Relaxed structures from a DFT study of a free-standing (111) film of 5 cation layers cut from polar orthorhombic (Pca21) Hf0.5Zr0.5O2; polar axis c, Hf and Zr in alternate planes, with 2 H2O taken up on each face per 45 Å² cell

They can include metastable forms, forms that only their symmetry keeps from distorting, and reference structures, such as a clean host or a free molecule. Many lattices were held, and may come from another functional. Learned potentials proposed many of the starting structures, and made any amorphous part.

A film (8 H, 10 Hf, 44 O and 10 Zr atoms), relaxed in r2SCAN+rVV10:
72
Lattice="7.1419 0 0 3.5415 6.3552 0 0 0 31" pbc="T T F"
H 3.553 3.611 7.017
H 5.947 4.384 7.229
O 3.657 4.541 7.242
H 8.574 5.946 7.609
O 6.6 4.898 7.718
H 5.342 6.148 7.877
O 1.141 0.255 8.446
O 8.802 6.037 8.543
O 3.652 2.478 8.88
Zr 3.523 4.824 9.236
O 6.977 2.546 9.345
Zr 1.877 1.765 9.627
Hf 5.279 1.497 9.72
Hf 7.152 4.658 9.651
O 9.028 3.865 10.148
O 3.426 0.289 10.303
O 5.195 4.411 10.297
O 6.576 0.128 10.653
O 1.615 1.585 11.606
O 4.741 2.061 11.562
O 7.223 4.569 11.874
Zr 3.494 0.485 12.455
Zr 5.383 3.755 12.524
O 3.383 4.51 12.496
Hf 7.154 0.283 12.643
Hf 8.826 3.445 12.646
O 6.962 2.299 13.227
O 5.403 5.825 13.215
O 5.218 0.075 13.344
O 2.947 2.101 13.684
O 8.268 4.064 14.492
O 5.153 3.541 14.56
O 7.231 0.233 14.858
O 3.39 0.146 15.445
Zr 7.039 2.484 15.393
Zr 8.936 5.731 15.517
Hf 3.583 2.285 15.649
Hf 5.23 5.408 15.591
O 5.417 1.46 16.207
O 3.368 4.293 16.194
O 1.62 2.094 16.317
O 6.504 4.094 16.649
O 4.672 6.045 17.445
O 8.715 5.548 17.55
O 3.637 2.244 17.829
Zr 1.782 1.374 18.447
O 6.931 2.137 18.432
Zr 3.454 4.46 18.377
Hf 5.218 1.072 18.576
Hf 7.121 4.272 18.633
O 6.901 6.295 19.114
O 8.951 3.452 19.154
O 5.172 4.071 19.312
O 10.077 6.109 19.6
O 1.633 1.173 20.493
O 4.655 1.663 20.453
O 7.225 4.329 20.848
Zr 3.404 0.1 21.282
O 3.274 4.141 21.399
Zr 5.338 3.39 21.546
Hf 10.647 6.323 21.498
Hf 8.741 3.001 21.592
O 6.893 1.963 21.963
O 5.278 5.519 22.084
O 8.747 6.156 22.404
O 2.865 1.628 22.648
H 8.608 5.327 22.98
H 3.549 2.034 23.231
O 8.411 3.858 23.406
O 4.947 3.112 23.513
H 7.69 3.56 23.968
H 4.479 3.809 23.983

A film (8 H, 10 Hf, 44 O and 10 Zr atoms), relaxed in r2SCAN+rVV10:
72
Lattice="7.1419 0 0 3.5415 6.3552 0 0 0 31" pbc="T T F"
H 3.541 3.617 7.008
H 5.928 4.391 7.22
O 3.646 4.547 7.233
H 8.56 5.95 7.597
O 6.585 4.902 7.707
H 5.327 6.155 7.866
O 1.126 0.262 8.436
O 8.788 6.04 8.532
O 3.639 2.483 8.869
Zr 3.509 4.829 9.227
O 6.963 2.55 9.337
Zr 1.865 1.77 9.618
Hf 7.139 4.663 9.639
Hf 5.266 1.501 9.709
O 9.015 3.869 10.136
O 3.412 0.293 10.292
O 5.182 4.417 10.287
O 6.561 0.132 10.643
O 1.601 1.588 11.597
O 4.726 2.065 11.55
O 7.209 4.573 11.862
Zr 3.48 0.489 12.445
Zr 5.37 3.758 12.51
O 3.369 4.515 12.486
Hf 7.14 0.288 12.633
Hf 8.811 3.448 12.638
O 6.949 2.303 13.215
O 5.39 5.828 13.207
O 5.204 0.081 13.332
O 2.931 2.105 13.674
O 5.139 3.542 14.547
O 8.25 4.07 14.48
O 7.217 0.241 14.847
O 3.375 0.151 15.437
Zr 7.024 2.488 15.385
Zr 8.923 5.736 15.507
Hf 3.57 2.29 15.64
Hf 5.217 5.409 15.571
O 5.403 1.463 16.199
O 3.357 4.3 16.178
O 1.607 2.107 16.305
O 6.485 4.099 16.639
O 4.659 6.05 17.428
O 8.703 5.541 17.537
O 3.618 2.254 17.818
Zr 1.775 1.365 18.43
O 6.924 2.144 18.422
Zr 3.44 4.475 18.362
Hf 5.205 1.078 18.574
Hf 7.1 4.283 18.623
O 6.909 6.296 19.115
O 8.94 3.461 19.188
O 5.152 4.095 19.29
O 10.056 6.108 19.599
O 4.638 1.704 20.427
O 1.624 1.182 20.455
O 7.185 4.305 20.841
Zr 3.434 0.105 21.317
Hf 8.721 2.98 21.448
O 3.258 4.123 21.434
Zr 5.31 3.41 21.538
Hf 10.567 6.321 21.527
O 6.906 1.98 21.975
O 5.253 5.54 22.072
O 8.696 6.123 22.331
O 2.823 1.678 22.635
H 3.483 2.08 23.235
H 8.421 4.868 23.221
O 8.339 3.875 23.445
O 5.038 3.168 23.539
H 7.461 3.675 23.806
H 4.582 3.883 23.992

A film (8 H, 10 Hf, 44 O and 10 Zr atoms), relaxed in r2SCAN+rVV10:
72
Lattice="7.1419 0 0 3.5415 6.3552 0 0 0 31.1" pbc="T T F"
H 3.549 3.61 6.994
H 5.944 4.384 7.203
O 3.652 4.54 7.218
H 8.569 5.943 7.584
O 6.597 4.898 7.692
H 5.342 6.146 7.855
O 1.139 0.254 8.421
O 8.798 6.035 8.518
O 3.648 2.477 8.855
Zr 3.52 4.824 9.212
O 6.974 2.545 9.32
Zr 1.874 1.764 9.602
Hf 7.15 4.657 9.625
Hf 5.276 1.496 9.694
O 9.025 3.864 10.124
O 3.422 0.288 10.277
O 5.193 4.411 10.271
O 6.573 0.128 10.628
O 4.736 2.061 11.536
O 1.611 1.583 11.581
O 7.219 4.569 11.848
Zr 3.491 0.484 12.429
Zr 5.379 3.755 12.497
O 3.38 4.511 12.469
Hf 7.151 0.283 12.617
Hf 8.823 3.444 12.619
O 6.959 2.3 13.2
O 5.4 5.824 13.19
O 5.215 0.077 13.318
O 2.943 2.102 13.657
O 5.149 3.542 14.534
O 8.265 4.065 14.463
O 7.228 0.234 14.831
O 3.386 0.147 15.418
Zr 7.035 2.485 15.366
Zr 8.933 5.732 15.491
Hf 3.58 2.286 15.622
Hf 5.227 5.408 15.564
O 5.415 1.461 16.18
O 3.364 4.294 16.168
O 1.617 2.096 16.289
O 6.505 4.097 16.62
O 4.666 6.047 17.418
O 8.712 5.551 17.525
O 3.634 2.244 17.801
Zr 3.45 4.462 18.35
Zr 1.781 1.374 18.416
O 6.929 2.138 18.406
Hf 5.215 1.076 18.554
Hf 7.122 4.276 18.606
O 8.95 3.451 19.132
O 6.899 6.299 19.092
O 5.172 4.066 19.268
O 10.066 6.105 19.582
O 4.648 1.671 20.431
O 1.619 1.168 20.459
O 7.222 4.332 20.816
Zr 3.401 0.112 21.263
O 3.285 4.132 21.371
Zr 5.329 3.409 21.512
Hf 10.653 6.319 21.476
Hf 8.732 2.998 21.558
O 6.9 1.96 21.956
O 5.282 5.51 22.054
O 8.752 6.177 22.39
O 2.802 1.619 22.629
H 8.619 5.344 22.966
H 3.504 2.086 23.168
O 4.861 2.946 23.44
O 8.405 3.898 23.35
H 5.473 2.288 23.786
H 7.925 3.56 24.106

A film (8 H, 10 Hf, 44 O and 10 Zr atoms), relaxed in r2SCAN+rVV10:
72
Lattice="7.1419 0 0 3.5415 6.3552 0 0 0 31.2" pbc="T T F"
H 3.547 3.608 7.019
H 5.948 4.378 7.232
O 3.651 4.538 7.245
H 8.574 5.943 7.611
O 6.599 4.894 7.721
H 5.342 6.143 7.881
O 1.141 0.25 8.45
O 8.801 6.034 8.546
O 3.65 2.474 8.884
Zr 3.521 4.82 9.239
O 6.976 2.542 9.348
Zr 1.876 1.761 9.631
Hf 5.279 1.494 9.723
Hf 7.151 4.654 9.654
O 9.027 3.862 10.15
O 3.425 0.285 10.308
O 5.194 4.405 10.299
O 6.576 0.124 10.657
O 1.614 1.582 11.611
O 4.742 2.056 11.566
O 7.221 4.563 11.879
Zr 3.494 0.481 12.46
Zr 5.381 3.751 12.527
O 3.383 4.506 12.497
Hf 7.152 0.28 12.647
Hf 8.825 3.44 12.652
O 6.962 2.294 13.234
O 5.402 5.822 13.218
O 5.217 0.069 13.348
O 2.95 2.099 13.688
O 8.272 4.058 14.497
O 5.152 3.54 14.566
O 7.229 0.227 14.864
O 3.389 0.143 15.449
Zr 7.038 2.48 15.4
Zr 8.935 5.727 15.525
Hf 5.23 5.404 15.596
Hf 3.583 2.284 15.655
O 5.416 1.459 16.211
O 3.368 4.289 16.207
O 1.62 2.086 16.319
O 6.514 4.095 16.652
O 4.675 6.037 17.453
O 8.717 5.549 17.558
O 3.634 2.241 17.837
Zr 1.783 1.367 18.446
O 6.934 2.134 18.433
Zr 3.456 4.458 18.393
Hf 5.217 1.076 18.59
Hf 7.126 4.277 18.635
O 6.907 6.292 19.128
O 8.948 3.449 19.17
O 5.185 4.06 19.301
O 10.075 6.108 19.608
O 1.632 1.165 20.487
O 4.644 1.671 20.463
O 7.231 4.341 20.87
Zr 3.406 0.117 21.306
O 3.297 4.125 21.372
Zr 5.337 3.412 21.545
Hf 10.653 6.319 21.506
Hf 8.734 2.998 21.561
O 6.892 1.961 21.95
O 5.281 5.518 22.086
O 8.761 6.162 22.417
O 2.8 1.637 22.67
H 8.641 5.302 22.973
H 3.536 2.086 23.185
O 8.361 3.892 23.372
O 4.827 2.981 23.47
H 5.508 2.473 23.922
H 8.749 3.554 24.181

A film (8 H, 10 Hf, 44 O and 10 Zr atoms), relaxed in r2SCAN+rVV10:
72
Lattice="7.1419 0 0 3.5415 6.3552 0 0 0 30.9" pbc="T T F"
H 6.902 5.03 6.976
H 6.076 1.21 7.233
O 5.289 0.951 7.722
O 6.368 4.854 7.753
H 8.946 5.87 7.944
H 5.25 5.736 8.101
O 8.99 4.949 8.404
O 4.548 6.261 8.645
O 3.467 2.672 8.915
O 7.128 2.468 9.165
Zr 1.852 1.628 9.541
Hf 5.225 1.801 9.602
Hf 7.269 4.546 9.579
Zr 3.41 4.761 9.78
O 3.556 0.258 10.072
O 5.315 4.024 10.182
O 8.928 3.63 10.483
O 6.364 0.205 10.652
O 1.611 1.347 11.541
O 4.604 2.063 11.593
O 7.188 4.634 11.843
O 3.432 4.53 12.168
Zr 3.527 0.412 12.314
Zr 5.414 3.723 12.49
Hf 7.149 0.272 12.637
Hf 8.829 3.322 12.566
O 6.99 2.303 13.122
O 5.398 5.775 13.239
O 5.215 0.082 13.336
O 2.906 2.08 13.633
O 8.271 4.064 14.406
O 5.134 3.49 14.506
O 7.221 0.236 14.805
Zr 7.045 2.485 15.356
O 3.378 0.147 15.451
Hf 5.226 5.39 15.524
Zr 8.912 5.717 15.465
Hf 3.582 2.265 15.594
O 3.368 4.287 16.129
O 5.425 1.452 16.167
O 1.612 2.11 16.274
O 6.508 4.086 16.584
O 4.663 6.047 17.379
O 8.712 5.532 17.503
O 3.635 2.243 17.773
Zr 3.456 4.458 18.317
Zr 1.782 1.367 18.392
O 6.931 2.139 18.38
Hf 5.219 1.067 18.516
Hf 7.127 4.269 18.584
O 8.956 3.446 19.108
O 6.901 6.294 19.057
O 5.173 4.075 19.252
O 10.08 6.107 19.543
O 1.632 1.169 20.438
O 4.655 1.664 20.393
O 7.226 4.329 20.788
Zr 3.407 0.101 21.225
O 3.276 4.143 21.347
Hf 10.65 6.322 21.442
Hf 8.744 3 21.53
Zr 5.338 3.389 21.49
O 6.894 1.963 21.905
O 5.282 5.518 22.029
O 8.749 6.156 22.346
O 2.867 1.63 22.589
H 8.609 5.326 22.921
H 3.551 2.035 23.172
O 8.41 3.86 23.344
O 4.948 3.109 23.457
H 7.687 3.562 23.904
H 4.479 3.807 23.924

A film (8 H, 10 Hf, 44 O and 10 Zr atoms), relaxed in r2SCAN+rVV10:
72
Lattice="7.1419 0 0 3.5415 6.3552 0 0 0 30.9" pbc="T T F"
H 6.9 5.045 7.02
H 6.072 1.228 7.277
O 5.287 0.968 7.767
O 6.367 4.871 7.797
H 8.945 5.888 7.988
H 5.249 5.753 8.145
O 8.989 4.967 8.449
O 4.548 6.279 8.69
O 3.466 2.69 8.962
O 7.127 2.485 9.211
Zr 1.851 1.645 9.586
Hf 5.225 1.818 9.647
Hf 7.268 4.563 9.623
Zr 3.409 4.778 9.825
O 3.557 0.275 10.117
O 5.315 4.041 10.227
O 8.928 3.647 10.529
O 6.363 0.222 10.699
O 1.611 1.363 11.587
O 4.604 2.08 11.639
O 7.188 4.652 11.887
O 3.433 4.548 12.215
Zr 3.528 0.43 12.36
Zr 5.415 3.74 12.535
Hf 8.829 3.339 12.613
Hf 7.149 0.289 12.685
O 6.991 2.321 13.166
O 5.4 5.791 13.288
O 5.215 0.102 13.383
O 2.906 2.097 13.679
O 8.269 4.084 14.451
O 5.137 3.504 14.551
O 7.223 0.255 14.852
Zr 7.046 2.503 15.404
O 3.378 0.165 15.503
Zr 8.914 5.735 15.513
Hf 3.586 2.282 15.641
Hf 5.228 5.404 15.562
O 5.428 1.467 16.216
O 3.372 4.307 16.167
O 1.615 2.135 16.32
O 6.508 4.105 16.632
O 4.662 6.065 17.42
O 8.717 5.538 17.55
O 3.635 2.264 17.816
Zr 1.793 1.367 18.43
O 6.94 2.157 18.43
Zr 3.455 4.483 18.356
Hf 5.223 1.087 18.575
Hf 7.126 4.293 18.635
O 6.924 6.31 19.12
O 8.964 3.46 19.198
O 5.171 4.109 19.276
O 10.064 6.114 19.607
O 4.649 1.726 20.426
O 1.618 1.172 20.452
O 7.208 4.319 20.84
Zr 3.454 0.125 21.325
Hf 8.737 2.982 21.447
O 3.279 4.138 21.438
Zr 5.316 3.436 21.535
Hf 10.605 6.329 21.528
O 6.939 1.996 22.004
O 5.284 5.531 22.078
O 8.727 6.172 22.343
O 2.789 1.674 22.631
H 3.465 2.143 23.187
H 8.518 4.929 23.186
O 8.421 3.932 23.427
O 4.922 2.97 23.481
H 5.47 2.228 23.76
H 7.583 3.783 23.88
